Relaxed structures: amorphous SiO2/HfO2 with an oxide layer of 50% Nd and 50% Rb

Each slab has the added oxide between SiO2 below and HfO2 above. Learned potentials melted, quenched and relaxed it. DFT then relaxed only its middle, for up to 12 steps.

A slab (Hf24Nd4O104Rb4Si24), relaxed in r2SCAN:
160
Lattice="10.5 0 0 0 10.5 0 0 0 29" pbc="T T F"
O 7.322 1.73 5.078
O 6.641 9.567 5.157
O 9.236 10.458 5.186
O 7.495 7.1 5.344
O 0.609 8.67 5.303
O 7.77 4.581 5.395
O 1.306 0.767 5.546
Si 7.697 0.242 5.63
O 10.034 6.24 5.609
O 4.83 7.526 5.745
O 2.22 6.694 5.803
Si 0.179 10.134 5.841
Si 6.352 8.117 5.889
O 3.028 2.708 6.016
Si 7.357 3.101 5.984
Si 8.454 5.959 5.986
O 4.219 4.967 6.106
Si 0.727 7.261 6.103
Si 3.73 6.478 6.37
O 5.844 3.1 6.601
Si 1.938 1.7 6.718
Si 4.263 3.494 6.772
O 8.655 2.882 6.913
O 7.672 0.173 7.264
O 0.671 2.4 7.519
O 6.643 8.289 7.472
O 0.143 10.117 7.471
O 8.443 6.073 7.619
O 0.541 7.594 7.704
O 2.887 0.908 7.805
O 3.634 6.554 7.967
Si 9.725 2.888 8.1
Si 7.491 9.409 8.273
O 3.903 3.24 8.365
Si 0.024 8.908 8.552
O 10.012 4.357 8.735
O 8.909 8.761 8.736
Si 8.682 5.255 8.948
Si 3.546 1.794 9.017
O 7.436 4.241 9.225
O 9.461 1.926 9.402
O 4.761 0.926 9.579
Si 3.831 6.934 9.562
O 6.813 9.933 9.614
O 3.186 8.465 9.815
O 5.36 6.889 9.948
O 0.597 9.106 10
O 2.605 2.157 10.241
Si 6.086 0.609 10.418
O 8.865 6.036 10.377
O 6.901 2.01 10.466
Si 7.21 3.545 10.681
O 2.947 6.052 10.677
Si 2.02 8.981 10.773
Si 9.654 1.957 11.025
O 8.9 3.574 11.353
O 2.074 10.423 11.464
O 0.61 5.363 11.624
Si 2.114 1.604 11.686
O 0.598 2.224 11.65
O 6.359 4.366 11.684
Si 9.531 5.214 11.671
O 8.997 0.773 11.813
Nd 6.552 6.687 11.8
O 5.828 0.108 11.919
O 1.6 7.894 11.941
Si 1.979 6.231 12.004
O 7.781 8.662 12.072
Nd 9.914 9.276 12.744
Si 6.541 9.42 12.824
O 8.796 5.827 12.929
O 2.915 1.917 12.974
O 5.462 8.229 13.002
Rb 4.522 3.869 13.537
O 2.459 5.909 13.471
Rb 3.373 9.814 13.759
O 7.104 10.091 14.175
O 0.39 10.313 14.398
Rb 8.745 2.044 14.514
O 9.737 7.887 14.679
O 7.192 4.805 14.922
Hf 8.745 6.112 15.072
O 10.254 4.89 15.511
O 7.12 7.274 15.766
O 4.962 9.442 15.894
O 4.267 5.161 15.953
Nd 2.153 5.908 16.014
Hf 0.187 9.224 16.038
Hf 6.948 9.188 16.016
O 2.3 9.296 16.166
O 8.766 10.116 16.313
Rb 3.112 1.903 16.419
Hf 6.107 5.308 16.524
Si 3.728 9.102 16.913
O 0.536 7.349 17.125
O 9.171 2.407 17.314
O 1.449 4.032 17.337
O 8.464 5.643 17.275
O 3.816 7.534 17.345
Hf 9.977 4.193 17.41
O 5.993 3.591 17.497
O 0.175 10.24 17.834
O 6.962 9.696 18.023
O 3.982 10.185 18.095
Hf 8.764 0.666 18.177
O 6.18 6.456 18.35
O 2.403 6.003 18.905
O 2.134 1.666 19.024
Hf 4.308 6.697 19.142
Hf 0.74 7.159 19.108
O 7.135 1.402 19.202
Hf 8.074 6.251 19.186
O 10.145 5.166 19.314
Hf 5.557 10.323 19.348
Hf 6.143 3.155 19.412
Hf 1.186 0.079 19.494
Nd 2.124 3.766 19.61
O 1.83 8.676 19.574
O 9.372 7.868 19.692
O 9.875 1.054 19.867
O 4.724 1.575 19.914
O 7.535 4.542 19.853
O 4.477 4.686 19.859
O 4.777 8.449 19.936
O 0.653 3.12 21.523
O 5.901 3.125 21.517
O 0.655 6.625 21.522
O 5.903 6.621 21.515
O 0.654 10.122 21.527
O 5.903 10.122 21.516
O 3.372 3.122 21.708
O 8.627 3.124 21.716
O 3.377 6.623 21.716
O 8.625 6.626 21.711
O 3.376 10.125 21.709
O 8.629 10.123 21.716
Hf 4.492 1.375 21.996
Hf 9.744 1.374 22.008
Hf 4.489 4.872 21.998
Hf 9.74 4.876 22.002
Hf 4.492 8.375 21.996
Hf 9.744 8.373 22.007
Hf 1.906 3.121 23.106
Hf 7.153 3.122 23.103
Hf 1.906 6.622 23.107
Hf 7.153 6.622 23.101
Hf 1.91 10.122 23.108
Hf 7.156 10.121 23.102
O 0.612 1.374 23.484
O 3.055 1.373 23.525
O 5.86 1.375 23.47
O 8.301 1.373 23.529
O 0.608 4.877 23.474
O 3.05 4.869 23.527
O 5.856 4.873 23.473
O 8.298 4.875 23.526
O 0.614 8.372 23.482
O 3.056 8.376 23.526
O 5.86 8.374 23.47
O 8.302 8.371 23.529

A slab (Hf24Nd4O104Rb4Si24), relaxed in r2SCAN:
160
Lattice="10.5 0 0 0 10.5 0 0 0 29" pbc="T T F"
O 9.89 1.242 5.044
O 2.17 0.05 5.085
O 4.675 0.869 5.11
O 7.197 1.579 5.287
O 4.207 8.718 5.447
O 5.341 3.475 5.565
Si 0.76 0.581 5.738
Si 3.661 10.243 5.715
Si 5.706 1.906 5.83
O 4.379 6.017 5.824
O 2.787 3.875 5.927
Si 8.631 1.666 6.037
Si 4.265 4.461 6.279
Si 4.683 7.5 6.437
O 0.191 9.733 6.444
O 8.65 3.185 6.627
O 0.354 4.46 6.595
O 1.183 1.843 6.663
O 6.298 7.531 6.699
Si 1.56 3.396 6.874
O 8.454 5.859 7.001
Si 9.352 4.511 7.23
O 8.646 0.603 7.28
O 3.704 10.429 7.34
O 5.608 1.663 7.447
Si 7.62 7.162 7.586
O 8.622 8.437 7.583
Si 9.533 9.768 7.587
O 3.813 7.754 7.793
O 4.452 4.374 7.904
Si 4.726 0.668 8.37
O 2.054 3.38 8.419
O 9.582 4.357 8.826
O 10.316 10.118 8.944
Si 3.223 4.407 8.958
O 2.59 5.874 9.105
O 7.136 6.791 9.078
Si 2.859 7.474 9.102
O 5.594 10.035 9.141
O 1.356 8.159 9.297
O 3.797 1.454 9.459
Si 0.851 9.577 10.045
Si 10.375 3.479 10.087
O 1.215 2.437 10.275
O 3.519 3.777 10.408
Si 2.851 2.248 10.541
O 3.633 7.837 10.476
O 9.359 2.289 10.59
O 2.307 10.077 10.563
Si 7.413 7.027 10.66
Si 6.008 9.898 10.721
O 6.701 0.818 11.05
O 9.007 6.886 10.961
O 6.923 8.561 10.959
O 0.202 4.741 11.067
O 10.432 10.144 11.364
O 6.687 5.845 11.53
Si 3.275 9.096 11.524
Si 9.896 1.212 11.727
O 4.722 9.79 11.697
Si 9.89 5.886 11.936
O 3.009 1.777 12.063
O 6.97 3.217 12.295
Rb 2.951 5.67 12.322
Si 7.068 1.575 12.456
O 8.613 1.016 12.707
O 0.439 1.929 12.707
Si 7.202 4.792 12.721
O 8.83 5.014 12.82
O 0.344 6.754 12.856
O 2.555 8.637 12.85
Si 1.959 1.977 13.363
O 6.271 1.05 13.703
Nd 0.239 8.857 13.833
O 2.208 3.394 14.01
O 6.643 5.171 14.153
O 1.937 0.646 14.289
O 8.576 8.459 14.631
Rb 4.829 3.189 14.803
Rb 9.599 2.797 14.959
Nd 6.751 9.939 15.277
Rb 2.268 5.812 15.499
Nd 8.23 6.388 15.621
O 1.086 8.47 15.839
Nd 3.182 9.948 15.814
O 5.131 8.509 15.892
O 5.008 0.944 16.067
O 10.001 5.092 16.124
O 6.684 6.422 17.529
O 9.162 7.204 17.591
O 6.773 10.023 17.589
O 1.619 10.369 17.616
O 1.397 3.013 17.69
O 6.636 3.152 17.679
O 9.394 2.891 17.815
O 4.165 3.19 17.781
O 1.238 6.501 17.831
O 4.114 6.49 17.808
Hf 0.319 8.41 17.781
O 9.546 10.173 17.75
Hf 5.423 1.376 17.98
Hf 0.192 4.683 17.967
Hf 5.385 8.238 17.991
O 4.195 9.965 17.956
Hf 5.466 4.817 18.241
Hf 0.251 1.339 18.267
Hf 8.106 10.028 19.237
Hf 2.8 3.093 19.299
Hf 8.005 3.051 19.268
Hf 2.712 6.573 19.315
Hf 8.104 6.68 19.26
O 1.655 8.416 19.346
O 6.952 1.289 19.403
O 6.873 8.294 19.415
Hf 2.803 10.11 19.374
O 1.685 4.773 19.53
O 6.922 4.862 19.593
O 9.426 4.924 19.563
O 1.647 1.36 19.7
O 4.189 1.364 19.694
O 9.43 1.291 19.805
O 4.188 4.827 19.804
O 4.161 8.252 19.755
O 9.436 8.366 19.769
O 3.036 3.083 21.423
O 8.287 3.076 21.419
O 3.028 6.592 21.427
O 8.28 6.586 21.419
O 3.026 10.09 21.424
O 8.277 10.087 21.417
O 0.314 3.084 21.611
O 5.563 3.085 21.611
O 0.307 6.586 21.618
O 5.555 6.587 21.62
O 0.305 10.087 21.618
O 5.554 10.085 21.619
Hf 4.442 1.337 21.906
Hf 9.692 1.336 21.903
Hf 4.447 4.834 21.907
Hf 9.698 4.832 21.902
Hf 4.44 8.338 21.912
Hf 9.691 8.337 21.904
Hf 1.779 3.084 23.005
Hf 7.031 3.081 23.002
Hf 1.778 6.586 23.008
Hf 7.03 6.584 23.004
Hf 1.775 10.088 23.008
Hf 7.027 10.085 23.004
O 0.628 1.34 23.433
O 3.07 1.337 23.38
O 5.88 1.338 23.432
O 8.32 1.331 23.377
O 0.634 4.834 23.431
O 3.074 4.835 23.376
O 5.886 4.832 23.432
O 8.325 4.831 23.37
O 0.628 8.337 23.431
O 3.069 8.342 23.384
O 5.881 8.335 23.434
O 8.321 8.336 23.374

A slab (Hf24Nd4O104Rb4Si24), relaxed in r2SCAN:
160
Lattice="10.5 0 0 0 10.5 0 0 0 30" pbc="T T F"
O 2.688 8.373 5.492
O 5.634 8.903 5.532
O 8.114 7.74 5.589
O 8.917 5.226 5.824
O 0.233 7.231 5.813
O 9.83 2.774 6.037
O 7.098 3.295 6.24
O 2.514 5.866 6.162
Si 4.132 8.754 6.194
O 1.936 1.716 6.312
Si 9.237 6.753 6.252
Si 1.753 7.309 6.339
Si 7.04 8.724 6.336
O 4.581 2.198 6.502
Si 8.638 3.799 6.537
O 4.945 4.82 6.482
O 7.721 10.191 6.555
O 3.812 10.216 6.802
O 10.269 0.332 6.908
Si 0.407 1.832 6.864
Si 5.612 3.394 6.906
Si 3.354 1.25 7.013
Si 3.883 5.871 7.057
O 4.424 7.41 7.082
Si 8.854 0.055 7.668
O 9.16 6.843 7.875
O 6.888 8.104 7.858
O 1.863 7.658 7.959
O 8.757 3.938 8.164
O 0.353 2.418 8.402
O 8.46 1.379 8.518
O 5.71 3.415 8.51
O 3.043 1.366 8.582
O 3.432 5.638 8.612
Si 8.254 7.881 8.729
O 9.001 9.326 8.712
Si 9.342 2.672 8.995
Si 2.546 6.866 9.237
Si 3.77 1.175 10.063
Si 5.499 3.715 10.095
O 1.262 6.754 10.246
O 7.888 7.349 10.18
O 3.67 7.512 10.159
O 4.932 0.01 10.313
O 4.284 2.681 10.476
O 5.192 5.269 10.489
O 9.607 2.866 10.566
O 2.501 0.916 11.005
O 6.779 3.29 10.975
Rb 1.91 4.179 11.243
Si 4.631 6.653 11.169
O 9.801 8.495 11.277
O 5.64 7.875 11.419
Si 0.694 7.685 11.543
Si 5.643 9.515 11.469
O 7.283 9.617 11.53
Si 8.213 8.206 11.562
O 1.664 9.013 11.688
Si 1.58 0.087 12.041
O 0.164 0.873 12.078
Si 9.788 2.26 12.102
O 3.881 6.205 12.527
O 8.293 1.878 12.576
Si 7.027 2.904 12.552
O 0.623 6.644 12.738
O 4.768 9.825 12.799
O 8.105 7.349 12.887
O 5.74 2.028 13.046
O 10.407 3.416 13.022
O 2.284 0.248 13.498
O 7.276 4.159 13.522
Nd 9.266 5.563 13.66
Si 3.685 10.058 13.995
Hf 4.071 6.864 14.433
Si 5.611 1.693 14.634
O 3.368 8.685 14.742
O 5.887 6.835 14.79
O 4.315 0.712 14.919
Rb 2.347 2.966 15.086
O 6.885 1.083 15.376
O 5.115 2.966 15.49
Rb 7.714 8.852 15.486
O 8.607 5.32 15.788
Nd 6.385 4.816 15.859
O 3.71 5.586 15.883
Rb 9.333 2.044 16.11
O 0.11 7.628 16.263
O 1.388 4.699 17.008
O 5.372 9.494 16.983
Nd 5.747 1.33 17.495
Nd 9.978 5.675 17.557
O 7.022 3.415 17.688
Hf 3.016 5.407 17.749
Hf 0.718 8.757 17.664
O 10.004 10.31 17.78
O 2.505 9.955 18.005
O 3.947 3.684 18.249
O 4.8 6.689 18.318
Hf 4.293 8.796 18.326
O 2.321 7.337 18.406
O 9.617 3.45 18.535
O 7.535 0.439 18.777
O 10.287 7.465 18.975
O 4.617 0.116 19.31
Hf 7.736 3.44 19.541
Hf 9.622 0.175 19.704
Hf 2.458 0.194 19.914
O 0.853 1.549 19.863
O 1.185 5.245 19.896
O 5.877 8.507 19.872
O 6.292 4.849 20.028
O 0.798 9.41 20.033
O 6.117 2.16 20.063
Hf 4.585 3.459 20.102
Hf 0.165 3.545 20.189
Hf 5.406 6.578 20.2
Hf 1.329 7.308 20.235
Hf 6.508 10.369 20.334
O 8.923 4.857 20.512
O 8.832 1.948 20.604
O 3.344 1.971 20.64
O 3.752 5.416 20.573
O 3.122 8.704 20.581
O 8.403 9.313 20.617
O 4.847 0.098 22.211
O 10.096 0.099 22.21
O 4.842 3.607 22.208
O 10.093 3.6 22.211
O 4.848 7.1 22.208
O 10.097 7.102 22.208
O 2.321 0.101 22.406
O 7.571 0.1 22.402
O 2.317 3.601 22.406
O 7.567 3.601 22.405
O 2.323 7.103 22.4
O 7.572 7.102 22.407
Hf 3.433 1.851 22.695
Hf 8.685 1.851 22.694
Hf 3.436 5.352 22.692
Hf 8.684 5.351 22.694
Hf 3.44 8.852 22.694
Hf 8.689 8.851 22.695
Hf 0.851 0.099 23.794
Hf 6.104 0.099 23.792
Hf 0.847 3.6 23.794
Hf 6.097 3.601 23.792
Hf 0.854 7.101 23.79
Hf 6.101 7.101 23.794
O 1.997 1.85 24.221
O 7.247 1.849 24.217
O 4.807 1.857 24.163
O 10.056 1.852 24.167
O 7.246 5.35 24.218
O 1.998 5.351 24.215
O 4.804 5.354 24.169
O 10.057 5.354 24.165
O 2.004 8.849 24.217
O 4.812 8.85 24.168
O 7.253 8.852 24.22
O 10.063 8.852 24.168

A slab (Hf24Nd4O104Rb4Si24), relaxed in r2SCAN:
160
Lattice="10.5 0 0 0 10.5 0 0 0 30" pbc="T T F"
O 8.064 9.692 5.441
O 6.904 7.275 5.682
O 8.141 2.042 5.882
O 1.143 9.414 5.946
O 1.685 6.778 5.952
O 9.667 7.594 5.957
O 4.306 6.373 6.079
Si 8.178 8.204 6.146
O 1.596 1.596 6.26
O 2.412 4.269 6.32
Si 8.206 0.493 6.436
Si 0.683 7.931 6.48
O 10.346 3.455 6.635
Si 2.838 5.842 6.606
Si 5.647 7.048 6.735
Si 0.858 0.258 6.828
Si 1.409 3.101 6.893
O 9.749 0.4 6.95
Si 8.802 3.103 6.959
O 8.108 4.556 7.134
O 6.993 0.261 7.531
O 5.395 8.51 7.464
O 7.948 8.412 7.767
O 6.148 6.028 7.883
O 0.767 7.976 8.11
O 2.857 6.079 8.2
Si 6.639 9.309 8.199
O 8.52 2.298 8.355
O 1.36 10.481 8.351
O 1.627 2.932 8.48
Si 7.375 5.182 8.451
Si 0.899 9.18 9.201
O 8.364 6.16 9.269
O 6.852 3.969 9.385
Si 8.09 2.991 9.846
Si 3.148 5.614 9.755
O 6.369 9.424 9.755
Si 2.039 2.685 10.026
O 3.042 1.38 10.186
O 2.926 4.076 10.216
O 10.139 9.086 10.199
O 2.239 9.214 10.169
O 4.642 6.022 10.327
O 2.101 6.547 10.563
O 9.038 4.133 10.664
Si 8.528 5.714 10.815
O 7.624 1.876 10.912
O 0.771 2.38 10.96
Si 2.881 10.461 10.977
Si 5.85 9.387 11.265
O 7.074 5.596 11.515
O 4.407 10.07 11.454
Si 5.618 6.257 11.594
O 9.213 6.966 11.592
Si 9.969 8.456 11.712
O 5.853 7.867 11.819
Si 1.852 6.775 12.129
O 6.848 10.231 12.206
O 2.153 0.165 12.399
Si 7.206 1.336 12.413
O 0.855 7.975 12.373
O 1.309 5.355 12.695
O 9.475 9.612 12.677
Nd 0.19 1.271 12.83
O 5.097 5.62 12.991
O 3.152 7.259 12.978
O 2.606 2.962 13.122
O 5.924 1.923 13.188
O 8.407 1.577 13.455
Si 1.958 4.279 13.714
Nd 3.822 1.208 13.811
Si 4.019 6.327 13.973
Rb 7.425 8.437 14.348
O 3.044 5.166 14.58
O 0.702 3.826 14.654
O 1.464 1.283 15.168
O 4.749 7.104 15.151
Nd 7.13 2.037 15.56
O 4.666 2.141 15.742
Si 0.67 2.591 15.768
O 9.614 2.349 16.018
O 4.073 9.857 16.096
Rb 9.143 5.253 16.368
O 7.16 0.18 16.833
Rb 4.363 4.659 16.854
Hf 4.67 8.186 16.875
O 1.646 3.112 17
Rb 10.024 10.232 16.971
Nd 3.395 1.222 17.238
O 6.604 7.448 17.237
O 7.021 3.529 17.253
O 3.053 7.338 17.611
Hf 6.772 0.086 18.735
O 5.244 1.507 18.751
O 0.346 5.383 18.788
O 0.476 8.445 18.812
O 5.266 8.975 18.832
O 0.037 2.034 18.9
O 8.156 5.442 18.897
Hf 1.38 3.523 19.005
O 5.658 5.433 19.076
Hf 1.778 6.901 19.095
Hf 6.984 3.713 19.166
Hf 7.029 7.142 19.161
O 8.116 9.103 19.241
O 2.947 2.413 19.361
O 2.841 5.029 19.418
O 7.836 1.633 19.452
O 3.281 7.296 20.422
Hf 9.82 8.711 20.385
O 3.22 10.476 20.36
Hf 4.33 1.643 20.541
Hf 9.538 1.941 20.538
Hf 9.586 5.397 20.456
O 8.462 3.723 20.645
Hf 4.394 5.502 20.567
O 8.577 7.112 20.658
Hf 4.371 8.963 20.659
O 5.403 3.557 20.826
O 5.791 0.076 20.925
O 0.498 3.628 20.907
O 0.595 7.01 20.921
O 5.781 7.169 20.907
O 10.301 0.086 20.955
O 2.299 1.854 22.528
O 7.554 1.85 22.537
O 2.303 5.349 22.528
O 7.554 5.344 22.533
O 2.299 8.847 22.528
O 7.548 8.853 22.535
O 5.024 1.85 22.722
O 10.274 1.854 22.733
O 5.026 5.35 22.73
O 10.275 5.353 22.725
O 10.268 8.85 22.72
O 5.022 8.852 22.73
Hf 0.884 0.1 23.008
Hf 6.139 0.102 23.02
Hf 0.889 3.604 23.014
Hf 6.141 3.599 23.016
Hf 0.888 7.103 23.01
Hf 6.137 7.101 23.016
Hf 3.551 1.849 24.112
Hf 8.802 1.851 24.123
Hf 3.551 5.349 24.116
Hf 8.804 5.35 24.118
Hf 3.548 8.849 24.115
Hf 8.802 8.849 24.117
O 2.252 0.1 24.481
O 4.693 0.104 24.541
O 7.505 0.104 24.496
O 9.947 0.096 24.536
O 2.253 3.605 24.491
O 4.695 3.595 24.535
O 7.505 3.6 24.494
O 9.949 3.605 24.541
O 2.255 7.102 24.485
O 4.696 7.099 24.541
O 7.507 7.099 24.487
O 9.949 7.102 24.538

A slab (Hf24Nd4O104Rb4Si24), relaxed in r2SCAN:
160
Lattice="10.5 0 0 0 10.5 0 0 0 29" pbc="T T F"
O 3.106 8.949 5.001
O 0.48 10.253 5.03
O 5.95 8.423 5.152
O 4.925 0.256 5.482
O 8.492 9.428 5.589
O 8.967 1.576 5.73
Si 4.584 9.181 5.679
Si 1.683 9.349 5.724
O 7.892 6.78 5.827
Si 9.61 0.079 5.908
Si 7.364 8.308 5.996
O 0.907 7.991 6.117
O 6.48 2.259 6.245
O 8.209 4.13 6.42
O 10.202 5.732 6.54
Si 5.309 1.259 6.686
Si 8.014 2.541 6.652
Si 8.597 5.654 6.771
O 2.145 10.183 7.036
O 3.987 2.076 7.054
Si 0.682 6.831 7.196
O 4.511 8.769 7.273
O 10.131 0.107 7.466
O 2.105 6.207 7.567
O 7.072 8.589 7.58
O 5.833 0.377 7.948
Si 1.116 0.447 8.029
O 1.533 2.036 8.014
O 8.243 2.182 8.224
Si 5.747 9.278 8.218
Si 3.064 2.583 8.252
O 3.358 4.165 8.32
O 8.265 6.064 8.321
O 0.012 7.313 8.6
Si 2.675 5.5 8.887
Si 9.134 6.99 9.431
O 1.309 10.297 9.441
O 3.497 1.878 9.66
O 3.65 6.499 9.694
Si 7.85 1.847 9.775
O 5.606 8.901 9.774
O 1.494 4.969 9.857
O 8.743 8.48 10.059
O 6.341 1.396 10.229
O 8.773 0.606 10.371
O 7.995 3.262 10.57
O 9.366 6.04 10.7
Si 1.526 9.796 10.919
O 2.167 8.33 10.953
Si 3.254 7.149 11.123
Si 3.189 1.833 11.232
Si 9.036 9.657 11.164
Si 1.719 4.644 11.416
Si 5.819 8.607 11.39
O 0.104 9.668 11.606
O 2.351 0.494 11.662
O 2.404 3.19 11.654
Si 5.972 1.186 11.806
O 6.94 7.643 11.895
O 4.437 7.851 11.914
Si 7.21 3.713 11.982
O 2.614 5.904 11.991
O 4.507 1.816 12.141
O 5.817 10.107 12.088
O 0.344 4.489 12.162
O 5.918 4.589 12.178
Si 9.595 5.566 12.238
O 7.002 2.152 12.646
Rb 10.069 1.904 12.722
O 8.422 4.53 12.709
O 8.427 9.79 12.671
O 9.947 6.669 13.291
Nd 6.441 6.447 13.898
Rb 3.593 4.253 14.05
Rb 1.979 7.952 14.156
Si 8.586 9.403 14.296
O 7.921 8.023 14.736
O 10.192 9.382 14.748
O 4.589 7.256 14.994
O 8.13 0.181 15.247
O 7.841 5.214 15.248
O 0.031 2.064 15.287
O 1.112 4.831 15.445
Nd 9.682 6.292 15.621
O 5.464 3.651 15.759
Rb 4.373 1.117 15.92
Hf 10.089 0.325 16.208
Nd 7.571 3.208 16.229
Hf 0.848 3.332 16.598
O 2.725 9.385 16.558
Hf 4.396 8.134 16.772
O 5.842 9.549 17.001
O 9.609 4.228 17.171
O 2.735 3.159 17.397
O 1.024 0.956 17.482
O 8.856 1.415 17.457
Nd 4.508 4.703 17.466
O 3.005 6.504 17.463
O 5.768 6.82 17.497
O 9.415 9.499 17.823
O 6.387 1.664 17.995
O 9.775 6.662 17.974
Hf 7.387 10.267 17.981
Hf 2.212 9.947 18.422
O 6.596 4.573 18.522
O 3.726 8.614 18.891
O 3.587 0.769 19.009
O 0.645 3.209 19.005
Hf 9.797 4.843 19.088
O 7.481 8.462 19.142
Hf 9.811 1.608 19.275
Hf 2.692 2.431 19.335
Hf 6.417 6.645 19.284
Hf 2.662 6.996 19.336
Hf 9.542 8.033 19.286
O 1.086 8.445 19.277
Hf 6.489 2.833 19.528
O 4.468 3.286 19.556
O 8.552 3.251 19.597
O 8.055 0.612 19.866
O 1.055 0.703 19.933
O 1.005 5.753 19.878
O 8.287 6.041 19.927
O 4.508 6.058 19.868
O 2.793 1.926 21.498
O 6.294 1.925 21.502
O 9.794 1.926 21.502
O 2.795 7.178 21.507
O 6.294 7.173 21.505
O 9.798 7.178 21.504
O 2.798 4.65 21.697
O 6.297 4.647 21.698
O 9.797 4.65 21.702
O 2.797 9.898 21.7
O 6.298 9.897 21.696
O 9.796 9.898 21.698
Hf 1.046 0.513 21.983
Hf 4.548 0.511 21.982
Hf 8.048 0.513 21.985
Hf 1.047 5.765 21.989
Hf 4.548 5.764 21.987
Hf 8.047 5.762 21.986
Hf 2.797 3.175 23.084
Hf 6.296 3.175 23.088
Hf 9.797 3.175 23.088
Hf 2.796 8.427 23.092
Hf 6.296 8.426 23.088
Hf 9.796 8.426 23.089
O 1.046 1.88 23.455
O 4.546 1.879 23.453
O 8.047 1.879 23.459
O 1.049 4.32 23.512
O 4.546 4.321 23.512
O 8.045 4.32 23.514
O 1.046 7.131 23.463
O 4.548 7.13 23.46
O 8.047 7.13 23.458
O 1.046 9.574 23.512
O 4.548 9.572 23.512
O 8.045 9.571 23.513

A slab (Hf24Nd4O104Rb4Si24), relaxed in r2SCAN:
160
Lattice="10.5 0 0 0 10.5 0 0 0 29" pbc="T T F"
O 5.563 3.87 5.078
O 8.309 4.967 5.093
O 2.836 3.386 5.313
O 0.028 6.51 5.352
O 0.514 9.245 5.468
O 0.252 3.848 5.576
O 1.137 1.319 5.77
Si 7.028 4.199 5.78
Si 9.777 5.136 5.814
O 6.629 0.207 5.973
O 9.182 0.542 5.992
O 7.637 2.713 5.988
Si 1.472 2.885 6.049
Si 4.324 3.213 5.955
O 4.456 1.588 6.083
O 4.326 9.26 6.132
Si 0.607 7.782 6.182
Si 0.201 0.11 6.303
Si 5.103 0.162 6.525
Si 7.81 1.194 6.488
O 2.194 7.564 6.5
O 6.644 5.121 7.075
Si 3.623 8.075 7.071
O 4.559 6.758 7.284
O 4.365 4.037 7.377
O 9.522 5.233 7.401
O 10.154 7.907 7.505
O 1.792 2.909 7.641
Si 5.218 5.362 7.843
O 0.399 10.289 7.924
O 5.194 0.178 8.132
O 7.838 1.337 8.09
O 3.38 8.829 8.496
O 2.682 0.763 8.736
Si 10.381 8.952 8.738
Si 9.053 5.289 8.928
Si 3.885 10.239 9.002
Si 2.226 2.254 9.076
O 8.246 3.892 9.197
O 8.134 6.602 9.204
Si 7.791 2.325 9.395
O 8.905 9.132 9.365
O 5.297 5.438 9.456
O 0.871 8.136 9.718
O 10.389 5.528 9.89
O 6.264 2.323 10.014
O 3.556 2.783 9.957
O 0.95 2.424 10.07
Si 8.283 7.884 10.203
O 8.827 1.775 10.49
O 4.176 10.028 10.533
Si 0.386 6.89 10.686
O 6.923 8.45 10.834
Si 4.91 2.568 10.881
Si 10.359 1.611 11.027
O 0.262 0.092 11.1
Si 5.572 5.516 11.064
O 9.469 7.543 11.322
O 5.097 4.032 11.644
O 6.995 6.006 11.579
O 1.458 6.794 11.828
O 4.804 6.811 11.822
O 4.721 1.414 12.06
Rb 2.164 4.188 12.07
Si 6.224 7.768 12.145
Si 4.245 10.284 12.106
O 10.299 2.373 12.489
O 5.295 9.161 12.676
Nd 0.598 9.157 12.808
O 2.893 9.966 12.945
Rb 8.053 3.928 13.248
O 7.173 7.765 13.457
O 2.014 2.208 13.915
Nd 3.443 7.456 13.927
Si 0.426 2.067 14.03
O 0.182 0.445 14.369
O 1.222 7.598 14.358
O 3.115 5.257 14.669
O 6.069 5.794 14.738
O 8.89 6.12 14.746
Si 7.414 6.775 14.778
Rb 7.434 0.479 15.026
O 10.289 3.169 15.055
Nd 2.629 0.558 15.439
Hf 4.785 4.316 15.385
Nd 0.712 5.622 15.366
O 6.454 3.182 15.591
O 3.523 8.861 15.597
O 3.774 2.589 16.042
O 7.304 7.792 16.032
Rb 10.075 8.539 16.502
O 1.768 6.959 17.143
O 1.375 1.933 17.323
O 1.762 9.889 17.302
O 1.354 4.452 17.445
O 4.855 4.557 17.363
O 8.64 4.615 17.43
O 8.094 9.872 17.425
Hf 6.911 3.374 17.532
O 4.918 7.245 17.496
O 4.965 9.848 17.464
O 8.424 2.026 17.604
Hf 3.174 8.38 17.592
Hf 6.554 8.554 17.713
Hf 10.185 3.104 17.8
Hf 3.003 3.181 17.794
O 5.889 1.98 18.449
Hf 1.435 5.945 18.942
O 10.153 6.891 18.855
Hf 8.59 0.409 18.997
Hf 1.413 0.458 18.956
Hf 4.928 5.892 19.002
O 6.926 7.028 19.007
Hf 4.863 0.474 19.088
O 3.177 1.674 19.068
Hf 8.556 5.797 19.085
O 10.261 1.717 19.235
O 3.174 6.979 19.28
O 3.237 4.46 19.414
O 6.702 4.482 19.382
O 10.2 9.742 19.424
O 10.219 4.366 19.485
O 3.157 9.642 19.455
O 6.678 9.843 19.515
O 1.447 0.347 21.122
O 4.952 0.345 21.121
O 8.45 0.349 21.122
O 1.456 5.598 21.135
O 4.955 5.597 21.135
O 8.458 5.602 21.141
O 1.451 3.071 21.327
O 4.954 3.07 21.324
O 8.454 3.074 21.33
O 1.456 8.318 21.319
O 4.954 8.316 21.32
O 8.455 8.32 21.328
Hf 3.204 4.186 21.616
Hf 6.703 4.188 21.621
Hf 10.204 4.189 21.623
Hf 3.205 9.434 21.602
Hf 6.703 9.434 21.606
Hf 10.206 9.436 21.604
Hf 1.45 1.596 22.71
Hf 4.952 1.596 22.709
Hf 8.451 1.596 22.711
Hf 4.955 6.849 22.718
Hf 1.457 6.851 22.717
Hf 8.457 6.853 22.724
O 3.202 0.303 23.073
O 6.7 0.301 23.078
O 10.199 0.301 23.079
O 3.202 2.744 23.139
O 6.7 2.743 23.143
O 10.201 2.742 23.144
O 3.207 5.554 23.09
O 6.705 5.554 23.096
O 10.212 5.555 23.099
O 3.205 7.999 23.138
O 6.703 7.997 23.139
O 10.209 7.999 23.137
